Relaxed point defects in La5Nd3O12 (I212121)

Each is one defect in a periodic cell, named by the atoms that it adds and removes. Nearby atoms may have rearranged, and its site needn't be the most stable one. Unless it was free, the lattice is the bulk crystal's, which may come from another functional.

One O vacancy (La20Nd12O47, charge +2), relaxed in r2SCAN:
79
Lattice="-11.284 0 0 0 11.294 0 0 0 -11.2974" pbc="T T T"
Nd -8.455 3.184 -11.288
Nd -5.632 5.638 -11.287
La -2.824 8.133 -11.294
O -1.54 4.154 -10.191
O -7.192 7.101 -10.17
O -4.088 9.85 -10.164
O -9.7 1.48 -10.031
O -4.497 1.58 -9.863
O -6.807 4.083 -9.853
O -10.126 9.729 -9.868
O -9.851 4.533 -9.759
O -1.116 7.19 -9.848
O -1.443 1.15 -9.739
O -4.175 6.756 -9.718
O -7.079 10.158 -9.731
La -0.071 2.919 -8.948
La -5.617 8.442 -8.805
La -8.7 11.193 -8.551
La -3.16 0.008 -8.474
La -8.14 5.674 -8.475
La -2.478 5.658 -8.462
La -5.648 2.84 -8.16
La -0.007 8.474 -8.142
O -7.223 1.186 -7.175
O -4.167 4.507 -7.217
O -9.842 6.817 -7.2
O -1.448 10.182 -7.171
O -1.031 4 -7.086
O -6.8 7.245 -7.091
O -4.503 9.716 -7.088
O -4.133 1.444 -6.79
O -7.174 4.231 -6.772
O -1.588 7.103 -6.766
O -9.713 9.924 -6.78
Nd -5.612 5.686 -5.665
Nd -2.871 8.8 -5.662
Nd -5.646 11.259 -5.659
La -2.836 3.136 -5.641
Nd -11.281 5.674 -5.636
Nd -8.459 8.129 -5.648
La -8.274 2.582 -5.513
Nd -0.089 11.093 -5.492
O -1.552 1.392 -4.527
O -9.706 4.208 -4.528
O -4.061 7.117 -4.536
O -7.232 9.844 -4.536
O -9.812 1.161 -4.288
O -6.72 1.58 -4.173
O -4.53 4.095 -4.196
O -10.133 7.244 -4.215
O -1.176 9.665 -4.193
O -1.441 4.495 -4.093
O -7.096 6.786 -4.121
O -4.202 10.168 -4.113
La -11.277 2.817 -3.183
La -5.651 8.465 -3.171
La -3.155 5.642 -2.824
La -8.775 5.655 -2.828
La -8.13 11.291 -2.827
La -2.526 11.29 -2.786
La -11.28 8.45 -2.467
La -5.624 2.846 -2.435
O -1.444 6.777 -1.567
O -9.845 10.199 -1.589
O -4.188 1.129 -1.532
O -7.095 4.516 -1.534
O -6.775 9.76 -1.466
O -1.142 1.57 -1.444
O -10.125 4.051 -1.448
O -4.523 7.2 -1.45
O -7.242 1.461 -1.096
O -4.048 4.179 -1.09
O -9.725 7.092 -1.139
O -1.546 9.859 -1.107
Nd -11.279 0.011 -0.005
Nd -5.637 0.013 -0.005
Nd -2.83 2.452 -0.013
Nd -11.278 5.649 -0.04
La -8.448 8.78 -0.037

One O vacancy (La20Nd12O47), loosely relaxed in r2SCAN:
79
Lattice="-11.284 0 0 0 11.294 0 0 0 -11.2974" pbc="T T T"
Nd -5.675 0.042 -11.278
La -8.476 8.819 -11.296
O -1.578 4.18 -10.177
O -7.198 7.098 -10.179
O -4.085 9.859 -10.174
O -4.472 1.59 -9.858
O -6.771 4.102 -9.88
O -9.83 4.461 -9.759
O -1.115 7.203 -9.849
O -10.157 9.785 -9.835
O -1.403 1.131 -9.75
O -4.187 6.777 -9.741
O -7.086 10.152 -9.711
La -0.026 2.843 -8.776
La -5.639 8.467 -8.801
La -3.148 0.003 -8.475
La -8.139 5.642 -8.489
La -2.488 5.651 -8.478
La -8.721 11.196 -8.373
La -5.652 2.823 -8.159
La -0.009 8.47 -8.116
O -7.084 1.122 -7.199
O -4.197 4.523 -7.223
O -9.837 6.768 -7.206
O -1.462 10.161 -7.202
O -10.17 1.525 -7.12
O -1.112 4.093 -7.101
O -6.796 7.218 -7.097
O -4.489 9.72 -7.092
O -4.089 1.448 -6.782
O -7.201 4.202 -6.789
O -1.583 7.113 -6.756
O -9.748 9.797 -6.71
La -8.472 2.49 -5.658
Nd -5.638 5.661 -5.664
Nd -8.457 8.106 -5.651
Nd -2.832 8.827 -5.652
La -2.829 3.157 -5.648
Nd -0.003 5.66 -5.636
Nd -5.654 11.281 -5.649
Nd -0.014 11.283 -5.641
O -1.573 1.449 -4.514
O -9.731 4.199 -4.523
O -4.074 7.12 -4.549
O -7.236 9.831 -4.534
O -6.771 1.558 -4.207
O -4.512 4.101 -4.213
O -10.129 7.217 -4.219
O -1.171 9.712 -4.217
O -9.849 1.133 -4.096
O -1.443 4.517 -4.082
O -7.091 6.782 -4.108
O -4.205 10.16 -4.103
La -5.656 8.482 -3.173
La -11.279 2.813 -3.134
La -8.148 0.023 -2.809
La -2.519 0.001 -2.835
La -8.79 5.652 -2.833
La -3.157 5.654 -2.834
La -5.623 2.822 -2.49
La -0.008 8.449 -2.52
O -7.07 4.537 -1.569
O -1.447 6.76 -1.561
O -9.868 10.132 -1.589
O -4.194 1.13 -1.541
O -4.518 7.213 -1.458
O -1.175 1.555 -1.445
O -10.111 4.09 -1.449
O -6.779 9.769 -1.443
O -7.183 1.524 -1.155
O -4.043 4.185 -1.114
O -9.731 7.094 -1.131
O -1.57 9.837 -1.146
Nd -2.813 2.468 0
Nd -8.403 3.23 -0.049
Nd -11.282 5.628 -0.005
Nd -5.624 5.646 -0.003
La -2.83 8.13 -0.002
Nd -0.063 11.23 -0.044

One O vacancy (La20Nd12O47, charge -2), loosely relaxed in r2SCAN:
79
Lattice="-11.284 0 0 0 11.294 0 0 0 -11.2974" pbc="T T T"
Nd -5.644 0.034 -11.291
Nd -8.471 3.198 -11.284
Nd -5.633 5.64 -11.28
La -8.469 8.812 -11.295
O -1.597 4.193 -10.215
O -7.196 7.104 -10.162
O -4.07 9.863 -10.172
O -9.723 1.497 -10.148
O -4.48 1.583 -9.857
O -6.781 4.073 -9.854
O -1.125 7.213 -9.865
O -1.466 1.148 -9.804
O -9.844 4.57 -9.78
O -10.15 9.753 -9.85
O -4.198 6.799 -9.734
O -7.089 10.193 -9.726
La -0.063 2.868 -8.858
La -5.632 8.477 -8.781
La -8.748 0.021 -8.483
La -8.146 5.646 -8.459
La -2.507 5.663 -8.465
La -3.057 0.015 -8.417
La -5.638 2.803 -8.149
La -11.279 8.478 -8.133
O -7.079 1.111 -7.208
O -1.143 4.152 -7.168
O -4.188 4.487 -7.222
O -9.83 6.801 -7.198
O -1.476 10.021 -7.185
O -6.796 7.239 -7.079
O -4.481 9.703 -7.098
O -4.097 1.426 -6.775
O -7.161 4.217 -6.817
O -1.585 7.085 -6.763
O -9.693 9.891 -6.828
La -2.743 3.077 -5.693
Nd -0.002 5.64 -5.67
Nd -2.85 8.775 -5.654
Nd -5.649 11.251 -5.669
Nd -5.643 5.619 -5.625
Nd -8.496 8.147 -5.625
La -8.308 2.658 -5.497
Nd -11.246 11.18 -5.526
O -7.185 9.801 -4.562
O -9.761 4.219 -4.524
O -4.073 7.078 -4.504
O -1.577 1.403 -4.393
O -6.676 1.428 -4.158
O -4.45 4.05 -4.202
O -10.148 7.187 -4.222
O -1.282 9.66 -4.191
O -9.8 1.222 -4.141
O -1.433 4.503 -4.116
O -7.11 6.817 -4.104
O -4.219 10.132 -4.098
La -11.28 2.811 -3.166
La -5.646 8.46 -3.172
La -8.765 5.624 -2.854
La -8.147 11.262 -2.867
La -3.138 5.621 -2.839
La -2.537 11.276 -2.806
La -5.691 2.856 -2.512
La -11.246 8.513 -2.548
O -1.438 6.787 -1.595
O -4.215 1.143 -1.543
O -7.102 4.555 -1.485
O -6.762 9.746 -1.45
O -9.825 10.194 -1.519
O -1.155 1.58 -1.429
O -10.135 4.073 -1.438
O -4.513 7.193 -1.446
O -7.246 1.475 -1.091
O -4.075 4.185 -1.112
O -9.719 7.113 -1.137
O -1.535 9.855 -1.112
Nd -11.271 0.033 -0.004
Nd -2.837 2.464 -0.02
Nd -0.003 5.657 -0.039
La -2.813 8.151 -0.013

One O vacancy (La20Nd12O47, charge -1, atomic moments summing to 0.4 μB), loosely relaxed in r2SCAN:
79
Lattice="-11.284 0 0 0 11.294 0 0 0 -11.2974" pbc="T T T"
Nd -5.663 0.042 -11.28
Nd -5.628 5.655 -11.29
La -2.835 8.142 -11.287
O -1.576 4.186 -10.173
O -7.206 7.098 -10.176
O -4.078 9.867 -10.17
O -4.459 1.593 -9.859
O -6.764 4.1 -9.885
O -1.383 1.149 -9.756
O -9.826 4.447 -9.773
O -1.121 7.207 -9.847
O -10.137 9.797 -9.83
O -7.086 10.178 -9.775
O -4.192 6.777 -9.732
La -0.008 2.835 -8.767
La -5.677 8.504 -8.764
La -3.138 0.002 -8.474
La -8.129 5.629 -8.487
La -2.492 5.655 -8.476
La -8.659 11.135 -8.315
La -5.653 2.82 -8.161
La -0.014 8.48 -8.112
O -7.093 1.18 -7.201
O -4.185 4.513 -7.219
O -9.826 6.767 -7.224
O -1.469 10.165 -7.203
O -10.182 1.527 -7.106
O -1.103 4.084 -7.107
O -6.757 7.144 -7.107
O -4.439 9.707 -7.102
O -4.092 1.438 -6.79
O -7.198 4.195 -6.78
O -1.577 7.105 -6.755
O -9.823 9.785 -6.678
La -8.479 2.493 -5.654
Nd -5.633 5.647 -5.661
Nd -8.408 8.146 -5.702
Nd -2.83 8.818 -5.652
Nd -5.714 11.223 -5.693
La -2.825 3.141 -5.644
Nd -11.271 5.664 -5.636
Nd -0.025 11.284 -5.639
O -1.579 1.452 -4.504
O -9.729 4.202 -4.516
O -4.064 7.107 -4.542
O -7.257 9.823 -4.459
O -6.791 1.551 -4.204
O -4.496 4.09 -4.208
O -10.127 7.23 -4.237
O -1.186 9.714 -4.216
O -9.859 1.13 -4.104
O -1.437 4.525 -4.083
O -7.08 6.785 -4.121
O -4.221 10.137 -4.115
La -5.664 8.483 -3.163
La -11.269 2.799 -3.101
La -8.79 5.678 -2.851
La -8.172 0.04 -2.777
La -2.542 0 -2.845
La -3.151 5.651 -2.829
La -5.624 2.816 -2.503
La -0.007 8.453 -2.531
O -7.081 4.538 -1.574
O -1.449 6.767 -1.555
O -9.872 10.095 -1.586
O -4.199 1.14 -1.549
O -1.229 1.557 -1.459
O -10.121 4.143 -1.465
O -4.514 7.214 -1.451
O -6.769 9.774 -1.438
O -1.575 9.841 -1.168
O -7.152 1.528 -1.137
O -4.049 4.19 -1.11
O -9.734 7.098 -1.133
Nd -8.419 3.222 -0.085
Nd -0.048 11.245 -0.058
Nd -2.814 2.477 -0.004
Nd -11.282 5.637 -0.007
La -8.471 8.823 -0.001

One O vacancy (La20Nd12O47, charge +1, atomic moments summing to 0.3 μB), loosely relaxed in r2SCAN:
79
Lattice="-11.284 0 0 0 11.294 0 0 0 -11.2974" pbc="T T T"
Nd -5.64 0.021 -11.296
Nd -5.633 5.638 -11.291
O -1.563 4.176 -10.2
O -7.197 7.1 -10.17
O -4.088 9.854 -10.167
O -9.705 1.479 -10.119
O -4.489 1.583 -9.862
O -6.802 4.078 -9.858
O -1.117 7.206 -9.851
O -10.141 9.743 -9.857
O -1.447 1.15 -9.757
O -9.847 4.534 -9.767
O -4.192 6.776 -9.73
O -7.09 10.175 -9.729
La -0.052 2.896 -8.915
La -5.63 8.46 -8.802
La -3.142 0.006 -8.473
La -8.139 5.659 -8.476
La -2.485 5.665 -8.469
La -8.738 11.243 -8.526
La -5.644 2.829 -8.154
La -0.001 8.479 -8.131
O -7.146 1.15 -7.193
O -4.184 4.515 -7.22
O -9.834 6.805 -7.205
O -1.451 10.165 -7.176
O -1.098 4.08 -7.126
O -6.796 7.235 -7.092
O -4.491 9.713 -7.088
O -4.102 1.444 -6.789
O -7.181 4.214 -6.77
O -1.579 7.112 -6.76
O -9.701 9.894 -6.77
La -2.818 3.148 -5.658
Nd -11.278 5.663 -5.652
Nd -5.62 5.673 -5.662
Nd -8.458 8.125 -5.652
Nd -2.846 8.812 -5.658
Nd -5.644 11.269 -5.662
La -8.345 2.553 -5.561
Nd -0.052 11.168 -5.539
O -1.557 1.414 -4.511
O -9.703 4.205 -4.523
O -4.06 7.114 -4.541
O -7.223 9.835 -4.54
O -9.819 1.143 -4.179
O -6.734 1.561 -4.185
O -4.517 4.094 -4.203
O -10.131 7.238 -4.22
O -1.163 9.695 -4.205
O -1.436 4.507 -4.103
O -7.094 6.785 -4.116
O -4.196 10.162 -4.107
La -11.278 2.82 -3.171
La -5.644 8.466 -3.175
La -2.517 0.002 -2.803
La -3.153 5.644 -2.831
La -8.78 5.655 -2.829
La -8.122 11.291 -2.826
La -5.632 2.841 -2.458
La -11.279 8.461 -2.484
O -1.445 6.781 -1.574
O -9.838 10.183 -1.579
O -4.192 1.133 -1.54
O -7.093 4.522 -1.544
O -4.52 7.198 -1.455
O -6.764 9.751 -1.455
O -1.148 1.578 -1.443
O -10.128 4.066 -1.447
O -7.229 1.469 -1.104
O -4.056 4.183 -1.104
O -9.726 7.099 -1.138
O -1.549 9.856 -1.122
Nd -11.276 0.018 -0.01
Nd -2.828 2.464 -0.012
Nd -8.459 3.186 0.001
Nd -0.001 5.652 -0.032
La -2.824 8.139 -0.002
La -8.456 8.795 -0.021
